Relaxed structures from a DFT study of one Fe atom on free-standing monolayer 1H-MoSe2 with one Se vacancy in the upper face

They can include metastable forms and reference structures, such as a clean host or a free molecule. Learned potentials proposed many of the starting structures, and made any amorphous part.

A slab (FeMo27Se53, net moment 2 μB), relaxed in r2SCAN+rVV10:
81
Lattice="14.8664 8.5831 0 -14.8664 8.5831 0 0 0 17" pbc="T T F"
Se -1.633 2.843 6.849
Se 1.682 2.91 6.796
Se -14.834 8.563 6.774
Se -11.522 8.564 6.824
Se 11.587 8.574 6.85
Se -1.68 14.253 6.796
Se 1.688 14.278 6.824
Se -4.929 2.845 6.91
Se -9.886 5.707 6.895
Se -6.587 5.704 6.913
Se -3.288 5.699 6.906
Se 0.015 5.734 6.88
Se 3.33 5.734 6.886
Se 6.621 5.717 6.896
Se -8.244 8.569 6.9
Se -4.945 8.559 6.911
Se -1.641 8.573 6.896
Se 1.675 8.586 6.896
Se 4.981 8.585 6.911
Se 8.286 8.58 6.906
Se -9.891 11.435 6.884
Se -6.599 11.422 6.896
Se -3.302 11.414 6.886
Se 0.017 11.43 6.884
Se 3.323 11.437 6.9
Se 6.633 11.434 6.913
Se -4.959 14.285 6.88
Mo 1.661 0.999 8.409
Mo -0.035 15.227 8.409
Mo -1.567 0.904 8.474
Mo 0.031 3.795 8.502
Mo 3.309 3.811 8.522
Mo -11.571 6.679 8.511
Mo 1.672 6.672 8.544
Mo -9.918 9.524 8.534
Mo 0.014 9.529 8.55
Mo -8.246 12.388 8.55
Mo -4.943 12.381 8.544
Mo -1.646 12.394 8.522
Mo 1.659 12.409 8.535
Mo -3.271 15.241 8.502
Mo -6.581 3.799 8.572
Mo -3.261 3.78 8.554
Mo -8.247 6.665 8.561
Mo -4.935 6.653 8.571
Mo -1.634 6.664 8.553
Mo 4.974 6.67 8.559
Mo 8.277 6.665 8.553
Mo -6.6 9.521 8.563
Mo -3.29 9.522 8.559
Mo 3.32 9.537 8.563
Mo 6.636 9.53 8.571
Mo 9.962 9.516 8.554
Mo 4.97 12.392 8.561
Se -4.912 2.835 10.217
Se -1.56 2.777 10.174
Se 1.637 2.817 10.162
Se -9.928 5.731 10.197
Se -6.595 5.71 10.227
Se -3.268 5.689 10.216
Se 0.023 5.691 10.186
Se 3.313 5.703 10.201
Se 6.626 5.71 10.213
Fe -14.713 8.494 10.161
Se 11.681 8.544 10.174
Se -11.652 8.589 10.159
Se -8.273 8.577 10.212
Se -4.942 8.569 10.221
Se -1.633 8.572 10.213
Se 1.664 8.575 10.211
Se 4.974 8.577 10.221
Se 8.304 8.568 10.216
Se -9.915 11.433 10.19
Se -6.595 11.436 10.211
Se -3.283 11.444 10.202
Se 6.623 11.438 10.227
Se 0.007 11.452 10.19
Se 3.301 11.458 10.212
Se -4.918 14.3 10.186
Se -1.621 14.339 10.162
Se 1.601 14.378 10.159

A slab (FeMo27Se53), relaxed in r2SCAN+rVV10:
81
Lattice="14.8664 8.5831 0 -14.8664 8.5831 0 0 0 17" pbc="T T F"
Fe -0.001 1.964 6.267
Se -0.001 17.022 7.13
Se -1.814 2.938 7.209
Se 1.812 2.937 7.209
Se -0.001 5.778 7.325
Se -11.496 8.561 7.255
Se 11.495 8.562 7.255
Se -1.649 14.255 7.323
Se 1.647 14.255 7.323
Se -6.617 5.729 7.407
Se 6.615 5.729 7.408
Se -3.343 5.767 7.375
Se 3.341 5.767 7.375
Se -8.239 8.583 7.393
Se -4.962 8.596 7.419
Se -1.66 8.603 7.4
Se 1.658 8.603 7.4
Se 4.96 8.596 7.419
Se 8.237 8.583 7.393
Se -6.594 11.441 7.411
Se -3.305 11.435 7.406
Se -0.001 11.431 7.398
Se 3.303 11.435 7.406
Se 6.592 11.441 7.41
Se -9.849 11.453 7.371
Se 9.847 11.453 7.371
Se -4.973 14.285 7.377
Se 4.971 14.285 7.377
Mo -13.217 9.47 8.791
Mo 13.215 9.471 8.79
Mo -0.001 3.797 8.878
Mo -0.001 15.309 8.909
Mo -3.347 3.827 8.997
Mo 3.345 3.827 8.997
Mo -1.657 6.671 9.024
Mo 1.655 6.671 9.024
Mo -9.929 9.533 9.008
Mo 9.927 9.533 9.008
Mo -1.644 12.405 9.043
Mo 1.642 12.405 9.043
Mo -3.279 15.269 8.971
Mo 3.278 15.269 8.97
Mo -8.273 6.681 9.053
Mo -4.965 6.683 9.066
Mo 4.963 6.683 9.066
Mo 8.271 6.681 9.053
Mo -6.614 9.542 9.075
Mo -3.304 9.542 9.074
Mo -0.001 9.536 9.062
Mo 3.302 9.542 9.074
Mo 6.612 9.542 9.074
Mo -8.244 12.399 9.061
Mo -4.946 12.401 9.062
Mo 4.944 12.401 9.062
Mo 8.242 12.399 9.06
Se -1.601 2.748 10.506
Se 1.598 2.747 10.505
Se -0.001 5.635 10.62
Se -11.705 8.593 10.595
Se 11.703 8.594 10.595
Se -1.598 14.407 10.636
Se 1.597 14.407 10.636
Se -6.624 5.726 10.72
Se -3.292 5.696 10.693
Se 3.29 5.695 10.693
Se 6.622 5.726 10.721
Se -9.965 5.753 10.683
Se 9.963 5.754 10.683
Se -8.306 8.591 10.706
Se -4.961 8.585 10.733
Se -1.648 8.558 10.713
Se 1.645 8.558 10.713
Se 4.958 8.585 10.733
Se 8.304 8.591 10.706
Se -9.93 11.431 10.685
Se 9.928 11.431 10.685
Se -6.6 11.454 10.729
Se -3.286 11.466 10.723
Se -0.001 11.458 10.713
Se 3.284 11.466 10.723
Se 6.598 11.454 10.729

A slab (FeMo27Se53, net moment 2 μB), relaxed in r2SCAN+rVV10:
81
Lattice="14.8664 8.5831 0 -14.8664 8.5831 0 0 0 17" pbc="T T F"
Se -1.684 2.912 6.795
Se -11.589 8.575 6.85
Se 11.517 8.564 6.822
Se 14.83 8.563 6.773
Se -1.689 14.278 6.824
Se 1.679 14.253 6.795
Se 1.63 2.841 6.852
Se 4.926 2.845 6.911
Se -6.623 5.717 6.896
Se -3.332 5.736 6.885
Se -0.017 5.734 6.88
Se 3.285 5.698 6.907
Se 6.584 5.703 6.913
Se 9.884 5.707 6.895
Se -8.288 8.58 6.906
Se -4.983 8.586 6.911
Se -1.677 8.586 6.896
Se 1.638 8.572 6.897
Se 4.942 8.558 6.91
Se 8.24 8.568 6.899
Se -6.635 11.434 6.914
Se -3.325 11.438 6.9
Se -0.02 11.43 6.884
Se 3.3 11.413 6.885
Se 6.596 11.421 6.894
Se 9.888 11.435 6.882
Se 4.958 14.284 6.879
Mo -1.668 1 8.406
Mo 0.036 15.227 8.409
Mo -3.312 3.811 8.52
Mo -0.033 3.795 8.502
Mo -1.674 6.673 8.544
Mo 11.568 6.68 8.51
Mo -13.302 9.482 8.475
Mo -0.017 9.53 8.55
Mo 9.914 9.524 8.533
Mo -1.66 12.409 8.535
Mo 1.645 12.393 8.521
Mo 4.941 12.38 8.543
Mo 8.244 12.388 8.548
Mo 3.271 15.241 8.501
Mo 3.259 3.779 8.555
Mo 6.579 3.798 8.573
Mo -8.279 6.665 8.552
Mo -4.976 6.671 8.558
Mo 1.631 6.664 8.553
Mo 4.933 6.652 8.571
Mo 8.245 6.665 8.561
Mo -9.964 9.515 8.555
Mo -6.638 9.53 8.571
Mo -3.322 9.537 8.563
Mo 3.288 9.522 8.559
Mo 6.597 9.521 8.562
Mo -4.972 12.392 8.561
Se -1.642 2.816 10.16
Se 1.557 2.775 10.174
Se 4.91 2.834 10.219
Se -6.628 5.71 10.212
Se -3.316 5.703 10.201
Se -0.025 5.691 10.186
Se 3.266 5.689 10.217
Se 6.592 5.71 10.227
Se 9.926 5.732 10.197
Se -11.682 8.542 10.175
Fe 14.699 8.488 10.157
Se -8.306 8.567 10.217
Se -4.976 8.577 10.221
Se -1.666 8.575 10.211
Se 1.63 8.571 10.213
Se 4.939 8.569 10.221
Se 8.27 8.577 10.211
Se 11.648 8.59 10.158
Se -6.625 11.438 10.227
Se 3.281 11.444 10.201
Se 6.593 11.436 10.21
Se 9.912 11.433 10.189
Se -3.303 11.459 10.212
Se -0.009 11.452 10.19
Se 1.621 14.338 10.161
Se 4.917 14.299 10.185
Se -1.603 14.38 10.159

A slab (FeMo27Se53), relaxed in r2SCAN+rVV10:
81
Lattice="14.8664 8.5831 0 -14.8664 8.5831 0 0 0 17" pbc="T T F"
Fe -1.733 0.999 6.214
Se -1.617 3.069 7.247
Se 11.399 8.447 7.246
Se -14.755 8.518 7.19
Se 1.701 2.917 7.328
Se -1.676 14.234 7.328
Se -4.981 2.875 7.391
Se 4.966 2.873 7.444
Se -9.92 5.726 7.436
Se -3.326 5.768 7.43
Se 0.025 5.795 7.423
Se -11.54 8.602 7.374
Se 8.207 8.578 7.43
Se -0.005 11.428 7.444
Se -5.007 14.245 7.423
Se 1.647 14.275 7.373
Se -6.623 5.736 7.452
Se 6.589 5.722 7.461
Se 3.314 5.753 7.455
Se -8.264 8.586 7.456
Se -4.973 8.589 7.473
Se -1.662 8.598 7.461
Se 1.656 8.608 7.468
Se 4.941 8.594 7.473
Se -6.628 11.426 7.468
Se -3.326 11.418 7.454
Se 3.298 11.446 7.456
Se 6.586 11.449 7.452
Mo -1.581 0.912 8.826
Mo 1.583 1.014 8.92
Mo -0.086 15.287 8.919
Mo -3.303 3.804 9.024
Mo 0.047 3.824 9.009
Mo -11.607 6.7 9.047
Mo 9.92 9.541 9.024
Mo -3.289 15.212 9.009
Mo -6.608 3.814 9.087
Mo 3.292 3.817 9.079
Mo 6.597 3.817 9.122
Mo -8.282 6.68 9.109
Mo -4.966 6.673 9.115
Mo -1.654 6.676 9.096
Mo 1.657 6.695 9.114
Mo 4.953 6.685 9.128
Mo 8.257 6.676 9.095
Mo -9.936 9.545 9.087
Mo -6.628 9.53 9.133
Mo -3.314 9.533 9.128
Mo -0.008 9.543 9.122
Mo 6.603 9.546 9.115
Mo 3.298 9.557 9.133
Mo -4.97 12.382 9.113
Mo -1.66 12.405 9.078
Mo 1.631 12.414 9.087
Mo 4.94 12.414 9.109
Se -1.578 2.725 10.578
Se 11.717 8.586 10.578
Se -4.917 2.838 10.703
Se 1.591 2.798 10.69
Se -3.293 5.669 10.736
Se -0.002 5.685 10.73
Se 9.942 5.741 10.729
Se -9.973 5.757 10.744
Se -11.715 8.62 10.664
Se 8.31 8.599 10.735
Se -1.628 14.389 10.689
Se 1.543 14.417 10.664
Se 4.922 2.857 10.758
Se -6.623 5.711 10.762
Se 3.292 5.706 10.768
Se 6.616 5.732 10.776
Se -8.31 8.582 10.772
Se -4.967 8.571 10.786
Se -1.657 8.57 10.776
Se 1.645 8.593 10.785
Se 4.959 8.598 10.786
Se -6.62 11.444 10.785
Se -3.297 11.461 10.768
Se -0.013 11.474 10.757
Se 3.279 11.488 10.772
Se 6.609 11.462 10.762

A slab (FeMo27Se53, net moment 2 μB), relaxed in r2SCAN+rVV10:
81
Lattice="14.8664 8.5831 0 -14.8664 8.5831 0 0 0 17" pbc="T T F"
Se 0 0.016 6.773
Se -1.658 2.881 6.826
Se 1.656 2.887 6.822
Se -11.505 8.562 6.795
Se 11.504 8.563 6.797
Se -1.649 14.307 6.848
Se 1.645 14.308 6.849
Se 4.957 2.861 6.883
Se -6.594 5.718 6.897
Se -3.301 5.719 6.901
Se -0.002 5.729 6.895
Se 3.299 5.722 6.899
Se 6.592 5.719 6.895
Se -8.236 8.577 6.885
Se -4.942 8.581 6.911
Se -1.649 8.588 6.913
Se 1.646 8.589 6.913
Se 4.94 8.583 6.911
Se 8.234 8.578 6.886
Se -6.606 11.436 6.896
Se -3.294 11.446 6.906
Se 3.292 11.447 6.907
Se 6.604 11.437 6.898
Se 9.908 11.444 6.886
Se -0.001 11.453 6.91
Se -4.976 14.289 6.88
Se 4.973 14.289 6.88
Mo -13.169 9.504 8.406
Mo 13.171 9.497 8.411
Mo -3.291 3.792 8.536
Mo -0.001 3.784 8.511
Mo 3.289 3.794 8.533
Mo -11.566 6.69 8.502
Mo -8.253 6.673 8.545
Mo 8.25 6.673 8.544
Mo 11.563 6.689 8.502
Mo -9.912 9.522 8.521
Mo 9.91 9.521 8.523
Mo -8.262 12.392 8.549
Mo -0.004 15.334 8.473
Mo -4.948 6.667 8.564
Mo -1.65 6.669 8.562
Mo 1.648 6.669 8.561
Mo 4.946 6.668 8.563
Mo -6.603 9.533 8.559
Mo -3.296 9.543 8.571
Mo -0.001 9.545 8.573
Mo 3.294 9.544 8.571
Mo 6.601 9.533 8.56
Mo -4.956 12.396 8.552
Mo -1.646 12.43 8.554
Mo 1.642 12.43 8.554
Mo 4.954 12.397 8.553
Mo 8.26 12.391 8.551
Fe 0.004 0.151 10.157
Se -1.613 2.757 10.16
Se 1.614 2.761 10.158
Se -9.928 5.735 10.186
Se -6.609 5.715 10.212
Se -3.293 5.69 10.213
Se -0.001 5.681 10.197
Se 3.291 5.691 10.211
Se 6.606 5.714 10.211
Se 9.924 5.734 10.186
Se -11.61 8.572 10.161
Se -8.272 8.579 10.201
Se -4.952 8.58 10.221
Se -1.649 8.578 10.227
Se 1.647 8.578 10.227
Se 4.95 8.58 10.221
Se 8.269 8.578 10.202
Se 11.607 8.569 10.163
Se -9.923 11.425 10.189
Se -6.609 11.444 10.212
Se 6.606 11.444 10.214
Se 9.921 11.424 10.192
Se -3.295 11.468 10.216
Se -0.002 11.472 10.217
Se 3.292 11.469 10.217
Se -1.628 14.404 10.174
Se 1.623 14.405 10.173

A slab (FeMo27Se53), relaxed in r2SCAN+rVV10:
81
Lattice="14.8664 8.5831 0 -14.8664 8.5831 0 0 0 17" pbc="T T F"
Se 0.271 0.168 6.605
Se 11.258 8.739 6.661
Se -1.679 13.986 6.663
Se -1.648 3.017 6.838
Fe 13.194 7.634 6.844
Se 1.779 14.248 6.837
Se 9.781 5.66 6.904
Se 1.727 2.919 6.974
Se -4.995 2.952 6.994
Se -9.852 5.731 7.023
Se -3.307 5.779 7.039
Se 0.026 5.788 7.022
Se -11.487 8.638 6.975
Se 8.172 8.605 7.008
Se -3.339 11.377 7.007
Se 0.048 11.383 6.992
Se 3.341 11.431 7.038
Se 4.971 2.882 7.061
Se 3.318 5.746 7.068
Se 6.565 5.725 7.056
Se -6.602 5.759 7.065
Se -8.242 8.602 7.068
Se -4.964 8.586 7.075
Se -1.646 8.594 7.056
Se 1.676 8.588 7.064
Se 4.943 8.593 7.075
Se -6.637 11.424 7.056
Se 6.609 11.463 7.057
Mo -1.529 1.087 8.334
Mo 0.159 15.311 8.328
Mo 11.49 6.648 8.399
Mo 1.606 0.943 8.539
Mo -3.274 3.821 8.629
Mo 0.012 3.823 8.601
Mo -11.562 6.702 8.601
Mo 9.881 9.591 8.594
Mo -1.631 12.364 8.593
Mo 1.661 12.438 8.628
Mo -6.603 3.846 8.707
Mo 3.314 3.825 8.707
Mo 6.607 3.827 8.724
Mo -8.253 6.698 8.722
Mo -4.949 6.687 8.73
Mo -1.638 6.687 8.701
Mo 1.664 6.689 8.721
Mo 4.951 6.693 8.738
Mo 8.259 6.686 8.656
Mo -6.605 9.543 8.738
Mo -3.303 9.538 8.716
Mo 0.019 9.544 8.705
Mo -9.908 9.559 8.708
Mo 3.306 9.555 8.73
Mo 6.598 9.555 8.717
Mo -4.958 12.411 8.656
Mo 4.961 12.423 8.702
Se 11.723 8.595 10.004
Se -1.575 14.456 10.005
Se -1.578 2.754 10.22
Se 1.582 14.441 10.218
Se 1.584 2.771 10.275
Se -4.907 2.852 10.306
Se -3.273 5.685 10.345
Se 0.004 5.679 10.332
Se -9.958 5.767 10.333
Se 9.977 5.773 10.258
Se -11.686 8.589 10.274
Se 8.318 8.602 10.315
Se -3.268 11.504 10.314
Se 0.005 11.509 10.305
Se 3.275 11.508 10.345
Se 4.948 2.869 10.382
Se -6.605 5.734 10.386
Se 3.297 5.716 10.39
Se 6.64 5.75 10.366
Se -8.279 8.599 10.39
Se -4.941 8.594 10.394
Se -1.637 8.592 10.369
Se 1.652 8.598 10.385
Se 4.96 8.608 10.395
Se -6.578 11.478 10.366
Se 6.611 11.471 10.37

A slab (FeMo27Se53), relaxed in r2SCAN+rVV10:
81
Lattice="14.8664 8.5831 0 -14.8664 8.5831 0 0 0 17" pbc="T T F"
Fe 13.206 9.538 6.207
Se -14.674 8.476 7.154
Se 1.71 2.895 7.323
Se -1.669 3.003 7.271
Se 11.423 8.525 7.268
Se -1.654 14.237 7.32
Se -4.982 2.875 7.421
Se -3.324 5.743 7.447
Se 3.325 5.743 7.448
Se 0.023 5.773 7.412
Se -11.517 8.593 7.388
Se 8.228 8.588 7.448
Se -9.887 11.446 7.443
Se -3.313 11.413 7.446
Se 0.009 11.42 7.441
Se -4.991 14.257 7.411
Se 1.665 14.26 7.386
Se -9.905 5.717 7.451
Se -6.615 5.727 7.475
Se 6.603 5.722 7.459
Se -8.25 8.577 7.466
Se -4.963 8.576 7.478
Se -1.654 8.584 7.458
Se 1.666 8.598 7.465
Se 4.956 8.591 7.479
Se -6.615 11.422 7.465
Se 3.312 11.438 7.465
Se 6.598 11.446 7.475
Mo 13.344 9.46 8.844
Mo 1.589 0.997 8.926
Mo -0.07 15.292 8.923
Mo 0.043 3.798 8.991
Mo -3.27 15.228 8.989
Mo -6.603 3.811 9.118
Mo -3.312 3.791 9.061
Mo 3.301 3.806 9.072
Mo 6.61 3.815 9.118
Mo -11.591 6.691 9.058
Mo -8.272 6.676 9.127
Mo -4.955 6.668 9.132
Mo -1.646 6.662 9.095
Mo 1.661 6.678 9.103
Mo 4.962 6.677 9.126
Mo 8.272 6.676 9.096
Mo -9.919 9.543 9.095
Mo -6.613 9.529 9.136
Mo -3.302 9.528 9.125
Mo 0 9.533 9.116
Mo 3.306 9.545 9.136
Mo 6.612 9.538 9.133
Mo 9.925 9.555 9.062
Mo -4.954 12.386 9.102
Mo -1.647 12.403 9.069
Mo 1.641 12.4 9.093
Mo 4.947 12.407 9.127
Se -1.561 2.704 10.585
Se 11.742 8.58 10.584
Se -4.919 2.839 10.747
Se 1.595 2.79 10.681
Se 0.006 5.661 10.717
Se -11.704 8.617 10.67
Se -4.899 14.328 10.716
Se -1.62 14.389 10.678
Se 1.549 14.409 10.668
Se 4.934 2.858 10.757
Se -6.614 5.715 10.785
Se -3.278 5.672 10.755
Se 3.296 5.695 10.76
Se 6.628 5.726 10.773
Se -9.964 5.751 10.761
Se -8.294 8.585 10.783
Se -4.952 8.576 10.792
Se -1.646 8.561 10.771
Se 1.647 8.574 10.779
Se 4.961 8.583 10.793
Se 8.313 8.584 10.756
Se -6.602 11.45 10.779
Se -3.284 11.462 10.758
Se -0.01 11.463 10.755
Se 3.282 11.472 10.782
Se 6.609 11.452 10.785

A slab (FeMo27Se53), relaxed in r2SCAN+rVV10:
81
Lattice="14.8664 8.5831 0 -14.8664 8.5831 0 0 0 17" pbc="T T F"
Fe 0.009 15.252 6.207
Se 0.003 0.221 7.156
Se -11.498 8.616 7.322
Se 11.509 8.615 7.322
Se -1.759 14.216 7.27
Se 1.776 14.213 7.268
Se -4.964 2.88 7.442
Se -1.678 2.897 7.386
Se 1.69 2.892 7.39
Se 4.977 2.88 7.443
Se -9.846 5.714 7.411
Se 9.862 5.715 7.413
Se -8.223 8.591 7.448
Se 8.235 8.59 7.448
Se -3.306 11.415 7.448
Se 0.007 11.414 7.422
Se 3.32 11.414 7.449
Se -6.579 5.726 7.465
Se -3.297 5.733 7.466
Se 0.007 5.729 7.452
Se 3.31 5.731 7.467
Se 6.593 5.726 7.466
Se -4.94 8.58 7.479
Se -1.647 8.574 7.476
Se 1.661 8.573 7.476
Se 4.953 8.578 7.48
Se -6.602 11.441 7.46
Se 6.615 11.44 7.459
Mo 0.012 15.408 8.844
Mo -13.204 9.455 8.926
Mo 13.213 9.465 8.925
Mo -11.547 6.719 8.989
Mo 11.563 6.721 8.991
Mo -6.603 3.816 9.117
Mo -3.299 3.804 9.094
Mo 0.006 3.782 9.059
Mo 3.312 3.803 9.096
Mo -8.244 6.682 9.102
Mo -4.94 6.674 9.137
Mo -1.64 6.664 9.128
Mo 1.653 6.663 9.128
Mo 4.953 6.673 9.138
Mo 8.258 6.682 9.103
Mo -9.913 9.538 9.071
Mo -6.595 9.542 9.126
Mo -3.292 9.54 9.133
Mo 0.007 9.542 9.119
Mo 3.306 9.539 9.133
Mo 6.608 9.541 9.126
Mo 9.924 9.538 9.071
Mo -8.25 12.399 9.118
Mo -4.941 12.409 9.096
Mo -1.621 12.401 9.063
Mo 1.635 12.401 9.063
Mo 4.955 12.408 9.096
Se -1.554 14.463 10.584
Se 1.572 14.462 10.586
Se -1.607 2.723 10.671
Se 1.618 2.718 10.669
Se -9.953 5.758 10.716
Se 9.968 5.759 10.717
Se -11.646 8.566 10.68
Se 11.658 8.57 10.68
Se 0.007 11.486 10.748
Se -6.61 5.723 10.779
Se -3.283 5.69 10.783
Se 0.006 5.661 10.762
Se 3.296 5.689 10.784
Se 6.623 5.723 10.781
Se -8.279 8.59 10.759
Se -4.945 8.589 10.793
Se -1.637 8.581 10.786
Se 1.65 8.58 10.786
Se 4.959 8.588 10.793
Se 8.292 8.59 10.76
Se -9.917 11.425 10.757
Se 9.929 11.426 10.756
Se -6.585 11.46 10.773
Se -3.268 11.49 10.756
Se 3.282 11.49 10.756
Se 6.599 11.46 10.772

A slab (FeMo27Se53), relaxed in r2SCAN+rVV10:
81
Lattice="14.8664 8.5831 0 -14.8664 8.5831 0 0 0 17" pbc="T T F"
Se -0.274 0.167 6.605
Se -11.261 8.738 6.661
Se 1.676 13.985 6.662
Se 1.645 3.016 6.838
Fe -13.197 7.633 6.845
Se -1.783 14.247 6.837
Se -9.785 5.659 6.904
Se -1.73 2.918 6.974
Se 4.992 2.951 6.994
Se 9.848 5.73 7.023
Se -0.03 5.788 7.022
Se 3.304 5.778 7.039
Se -8.175 8.605 7.008
Se 11.483 8.638 6.975
Se -3.344 11.43 7.038
Se -0.051 11.382 6.993
Se 3.336 11.376 7.007
Se -4.975 2.882 7.061
Se -6.568 5.724 7.056
Se -3.322 5.745 7.068
Se 6.599 5.758 7.065
Se -4.946 8.592 7.075
Se -1.68 8.588 7.064
Se 1.643 8.593 7.056
Se 4.961 8.585 7.075
Se 8.239 8.601 7.068
Se 6.634 11.424 7.056
Se -6.612 11.462 7.058
Mo 1.525 1.086 8.334
Mo -0.163 15.31 8.328
Mo -11.493 6.647 8.399
Mo -1.609 0.942 8.539
Mo -0.016 3.822 8.601
Mo 3.271 3.82 8.629
Mo 11.559 6.701 8.601
Mo -9.884 9.59 8.594
Mo -1.665 12.438 8.628
Mo 1.628 12.363 8.593
Mo -6.61 3.826 8.724
Mo -3.317 3.824 8.707
Mo 6.6 3.846 8.707
Mo -8.262 6.685 8.656
Mo -4.955 6.692 8.738
Mo -1.667 6.688 8.721
Mo 1.635 6.686 8.701
Mo 4.946 6.686 8.73
Mo 8.25 6.698 8.722
Mo -0.022 9.543 8.705
Mo 3.3 9.538 8.716
Mo 6.602 9.543 8.738
Mo -6.601 9.555 8.717
Mo -3.309 9.555 8.73
Mo 9.904 9.558 8.708
Mo -4.964 12.422 8.702
Mo 4.954 12.411 8.656
Se -11.727 8.595 10.004
Se 1.571 14.455 10.005
Se 1.574 2.754 10.221
Se -1.586 14.44 10.218
Se -1.587 2.771 10.275
Se 4.904 2.851 10.306
Se -0.008 5.678 10.332
Se 3.27 5.684 10.345
Se -9.981 5.772 10.258
Se 9.955 5.766 10.333
Se -8.321 8.602 10.315
Se 11.683 8.588 10.274
Se -3.278 11.507 10.345
Se -0.008 11.508 10.305
Se 3.265 11.503 10.314
Se -4.951 2.868 10.382
Se -6.644 5.749 10.366
Se -3.3 5.715 10.39
Se 6.602 5.733 10.386
Se -4.964 8.608 10.395
Se -1.655 8.598 10.385
Se 1.634 8.591 10.369
Se 4.938 8.593 10.394
Se 8.276 8.599 10.39
Se -6.614 11.471 10.37
Se 6.574 11.477 10.366

A slab (FeMo27Se53), relaxed in r2SCAN+rVV10:
81
Lattice="14.8664 8.5831 0 -14.8664 8.5831 0 0 0 17" pbc="T T F"
Fe -13.174 7.621 6.265
Se -0.131 0.091 7.131
Se -11.424 8.703 7.209
Se 1.631 14.148 7.21
Se -1.705 2.902 7.325
Se 1.66 2.95 7.256
Se -9.87 5.714 7.328
Se 11.514 8.632 7.325
Se -1.711 14.277 7.257
Se -4.974 2.887 7.401
Se 4.987 2.93 7.372
Se -6.594 5.738 7.403
Se -3.318 5.746 7.408
Se 9.879 5.737 7.379
Se -0.016 5.766 7.378
Se 3.307 5.761 7.395
Se 6.605 5.756 7.412
Se -8.208 8.613 7.376
Se -4.949 8.6 7.421
Se -1.669 8.592 7.412
Se 1.647 8.592 7.409
Se 4.957 8.592 7.421
Se 8.244 8.607 7.408
Se -3.322 11.445 7.395
Se -0.031 11.405 7.372
Se 3.317 11.408 7.377
Se 6.614 11.448 7.403
Se -6.604 11.468 7.409
Mo 1.587 1.005 8.792
Mo -0.063 15.313 8.792
Mo -1.615 0.949 8.911
Mo -11.586 6.704 8.88
Mo -3.309 3.823 9.045
Mo -0.011 3.808 8.972
Mo 3.285 3.822 9.009
Mo -8.268 6.701 9.026
Mo 11.577 6.712 8.973
Mo -9.887 9.587 8.998
Mo 9.915 9.561 9.045
Mo -1.654 12.434 9.01
Mo 1.634 12.375 8.998
Mo 4.942 12.416 9.026
Mo -6.615 3.835 9.065
Mo 6.61 3.847 9.062
Mo -4.959 6.692 9.077
Mo -1.662 6.685 9.064
Mo 1.643 6.682 9.055
Mo 4.95 6.688 9.076
Mo 8.26 6.703 9.064
Mo -0.013 9.542 9.062
Mo 3.299 9.545 9.068
Mo -6.604 9.56 9.068
Mo -3.304 9.558 9.076
Mo 6.605 9.554 9.077
Mo -4.952 12.426 9.055
Se -11.695 8.614 10.507
Se 1.573 14.427 10.508
Se -1.597 2.783 10.638
Se 1.583 2.754 10.596
Se -9.993 5.785 10.623
Se 11.672 8.599 10.638
Se -1.579 14.441 10.597
Se -4.95 2.873 10.716
Se 4.928 2.872 10.686
Se -6.639 5.75 10.715
Se -3.301 5.715 10.726
Se -0.006 5.68 10.685
Se 3.281 5.698 10.707
Se 6.613 5.743 10.731
Se 9.958 5.771 10.685
Se -8.296 8.606 10.694
Se -4.959 8.606 10.735
Se -1.654 8.591 10.731
Se 1.641 8.587 10.722
Se 4.948 8.598 10.735
Se 8.281 8.607 10.726
Se -6.603 11.475 10.722
Se -3.28 11.499 10.707
Se -0.01 11.486 10.686
Se 3.279 11.488 10.695
Se 6.581 11.481 10.715
